Relaxed surfaces of ZnSe2 (Pa-3)

Miller indices refer to the conventional cell with roughly a = 6.3 Å. A slab's termination, or an adsorbate's site, needn't be the most stable one. Unless it was free, the lattice is the bulk crystal's, which may come from another functional.

A (210) slab (32 Se and 16 Zn atoms), relaxed in PBEsol:
48
Lattice="6.2385 0 0 0 13.9497 0 0 0 25.0998" pbc="T T F"
Se 0.78 4.068 7.274
Se 3.444 11.977 7.515
Se 3.593 1.687 7.81
Se 5.512 8.643 7.942
Zn 5.684 12.293 7.982
Zn 5.788 2.476 8.478
Se 2.782 3.866 8.457
Zn 3.357 9.706 8.621
Se 0.722 10.392 8.65
Se 0.677 0.255 8.837
Se 2.37 7.261 8.803
Zn 3.215 13.62 9.396
Zn 0.023 7.209 9.852
Se 3.772 6.594 10.602
Se 5.484 13.602 10.671
Se 5.4 3.254 10.853
Se 3.818 10.194 10.995
Zn 0.022 11.131 11.139
Zn 2.923 4.155 11.244
Se 0.56 5.118 11.362
Se 2.432 12.078 11.409
Se 2.38 1.674 11.516
Se 0.658 8.689 11.749
Zn 3.163 8.192 12.512
Zn 0.044 1.573 12.588
Se 3.778 1.075 13.351
Se 5.499 8.09 13.584
Se 3.679 4.646 13.738
Se 5.551 11.636 13.691
Zn 6.042 5.61 13.856
Zn 3.141 12.583 13.961
Se 0.698 13.521 14.105
Se 2.281 6.511 14.247
Se 2.364 10.112 14.428
Se 0.653 3.171 14.498
Zn 3.143 2.556 15.247
Zn 0.095 10.094 15.704
Se 5.49 2.503 16.297
Se 3.796 9.509 16.263
Se 3.841 13.323 16.45
Zn 0.238 0.059 16.479
Se 5.901 5.899 16.643
Zn 2.669 7.289 16.622
Zn 2.565 11.421 17.118
Se 2.393 1.122 17.158
Se 0.474 8.078 17.29
Se 0.325 11.737 17.585
Se 3.899 5.697 17.825

A (100) slab (16 Se and 8 Zn atoms), relaxed in PBEsol with the first 12 atoms held:
24
Lattice="6.2385 0 0 0 6.2385 0 0 0 24.6702" pbc="T T F"
Se 2.433 0.686 10.089
Se 0.686 3.805 10.089
Zn 0 0 10.775
Zn 3.119 3.119 10.775
Se 5.552 2.433 11.462
Se 3.805 5.552 11.462
Se 2.433 2.433 13.208
Se 0.686 5.552 13.208
Zn 3.119 0 13.895
Zn 0 3.119 13.895
Se 5.552 0.686 14.581
Se 3.805 3.805 14.581
Se 2.463 2.259 6.852
Se 0.656 5.378 6.852
Zn 0.235 2.992 7.803
Zn 2.884 6.111 7.803
Se 5.543 0.584 8.193
Se 3.815 3.703 8.193
Se 2.423 0.584 16.477
Se 0.696 3.703 16.477
Zn 3.354 2.992 16.867
Zn 6.004 6.111 16.867
Se 5.582 2.259 17.819
Se 3.776 5.378 17.819

A (210) slab (32 Se and 16 Zn atoms), relaxed in PBEsol with the first 20 atoms held:
48
Lattice="6.2385 0 0 0 13.9497 0 0 0 24.1791" pbc="T T F"
Se 5.552 3.264 9.927
Se 3.805 10.239 9.927
Zn 3.119 4.185 10.234
Zn 0 11.16 10.234
Se 0.686 5.106 10.541
Se 2.433 12.08 10.541
Se 2.433 1.702 10.708
Se 0.686 8.677 10.708
Zn 0 1.395 11.629
Zn 3.119 8.37 11.629
Se 3.805 1.088 12.55
Se 5.552 8.063 12.55
Se 3.805 4.659 12.717
Se 5.552 11.634 12.717
Zn 0 5.58 13.024
Zn 3.119 12.555 13.024
Se 2.433 6.501 13.331
Se 0.686 13.475 13.331
Se 0.686 3.097 13.498
Se 2.433 10.072 13.498
Se 0.96 3.968 6.325
Se 2.159 10.942 6.325
Se 3.814 1.679 6.959
Se 5.544 8.653 6.959
Se 2.98 3.867 7.493
Se 0.139 10.842 7.493
Zn 6.084 2.359 7.615
Zn 3.274 9.333 7.615
Se 0.783 0.114 7.9
Se 2.337 7.088 7.9
Zn 3.129 0.22 8.89
Zn 6.228 7.195 8.89
Se 3.819 6.619 9.715
Se 5.539 13.593 9.715
Zn 3.056 2.999 14.664
Zn 0.064 9.974 14.664
Se 5.551 2.397 15.343
Se 3.807 9.372 15.343
Se 5.433 6.282 15.538
Se 3.924 13.257 15.538
Zn 2.718 6.741 15.75
Zn 0.401 13.716 15.75
Zn 0.429 4.354 16.208
Zn 2.69 11.328 16.208
Se 2.456 1.025 16.279
Se 0.663 7.999 16.279
Se 2.69 4.508 16.701
Se 0.429 11.482 16.701

A (311) slab (48 Se and 24 Zn atoms), relaxed in PBEsol with the first 28 atoms held:
72
Lattice="8.8226 0 0 4.4113 14.6306 0 0 0 27.2009" pbc="T T F"
Se 6.617 3.485 11.466
Se 6.617 5.826 11.879
Se 10.058 4.948 12.293
Se 9.793 12.263 12.293
Se 8.823 8.566 12.519
Zn 4.411 2.66 12.613
Zn 8.823 2.66 12.613
Zn 6.617 9.975 12.613
Zn 11.028 9.975 12.613
Se 4.411 11.385 12.707
Se 7.587 0.372 12.933
Se 3.441 7.688 12.933
Se 6.617 14.125 13.347
Se 2.206 1.835 13.76
Se 5.646 0.958 14.174
Se 5.382 8.273 14.174
Se 4.411 4.575 14.4
Zn 2.206 5.985 14.494
Zn 6.617 5.985 14.494
Zn 4.411 13.301 14.494
Zn 8.823 13.301 14.494
Se 8.823 7.395 14.588
Se 7.852 3.698 14.814
Se 7.587 11.013 14.814
Se 11.028 10.135 15.227
Se 11.028 12.476 15.641
Se 9.793 4.283 16.055
Se 5.646 11.598 16.055
Se 12.005 11.961 7.317
Se 6.702 11.297 7.747
Zn 4.426 13.863 8.025
Se 6.791 13.642 8.087
Se 10.051 12.676 8.466
Zn 4.613 10.807 9.118
Se 7.793 1.023 9.179
Se 7.693 8.241 9.15
Zn 8.733 10.593 9.182
Se 2.328 7.342 9.538
Se 11.089 9.681 9.97
Se 0.926 1.685 10.347
Se 5.697 8.795 10.334
Se 4.428 0.973 10.635
Zn 10.735 14.052 10.61
Se 4.424 12.673 10.742
Zn 6.811 14.247 10.661
Zn 9.031 6.814 10.833
Se 3.13 4.281 11.008
Zn 4.311 6.512 10.974
Se 7.785 11.732 11.171
Zn 2.374 2.102 16.176
Zn 4.286 9.131 16.154
Se 8.939 0.734 16.34
Zn 6.554 1.838 16.251
Se 4.479 3.514 16.548
Zn 8.903 9.633 16.598
Se 2.872 7.116 16.731
Se 7.969 14.42 16.839
Se 6.775 6.31 17.152
Se 6.509 8.687 17.243
Zn 11.446 13.018 18.016
Se 5.521 0.385 18.073
Zn 4.63 6.423 18.189
Zn 6.445 12.541 18.199
Se 9.846 8.021 18.36
Se 8.698 11.398 18.509
Se 4.666 14.322 18.463
Zn 2.932 8.94 19.407
Zn 6.16 9.141 19.67
Se 11.868 11.304 19.741
Se 8.534 9.607 20.094
Se 5.398 11.412 20.21
Se 4.55 7.481 20.353

A (201) slab (32 Se and 16 Zn atoms), relaxed in PBEsol with the first 20 atoms held:
48
Lattice="6.2385 0 0 0 13.9497 0 0 0 24.6533" pbc="T T F"
Zn 3.119 0 10.234
Zn 0 6.975 10.234
Se 5.552 13.029 10.541
Se 0.686 9.458 10.708
Se 3.805 7.282 11.155
Se 2.433 3.711 11.322
Zn 0 2.79 11.629
Zn 3.119 9.765 11.629
Se 3.805 1.869 11.936
Se 2.433 12.248 12.103
Se 5.552 10.072 12.55
Se 0.686 6.501 12.717
Zn 3.119 5.58 13.024
Zn 0 12.555 13.024
Se 5.552 4.659 13.331
Se 0.686 1.088 13.498
Se 3.805 12.862 13.945
Se 2.433 9.291 14.112
Zn 3.119 1.395 14.419
Zn 0 8.37 14.419
Se 1.227 13.686 6.645
Se 0.691 9.4 7.165
Se 4.072 2.036 7.323
Se 5.398 7.645 7.709
Zn 0.177 1.549 7.799
Se 3.287 13.721 7.758
Se 0.901 3.911 7.866
Zn 3.069 8.668 8.121
Zn 5.862 10.741 8.915
Zn 3.194 3.764 8.961
Se 3.497 10.772 9.166
Se 2.462 6.579 9.316
Se 5.625 4.479 9.649
Se 0.727 0.941 10.113
Se 3.846 7.429 14.541
Se 2.506 3.891 15.004
Se 5.581 1.791 15.338
Se 0.378 11.547 15.487
Zn 0.075 4.606 15.692
Zn 2.743 11.578 15.738
Zn 6.188 13.652 16.533
Se 4.021 4.459 16.787
Se 2.279 0.725 16.945
Zn 3.297 6.821 16.855
Se 0.168 8.598 16.895
Se 0.952 6.334 17.331
Se 3.81 12.92 17.488
Se 4.346 8.634 18.009
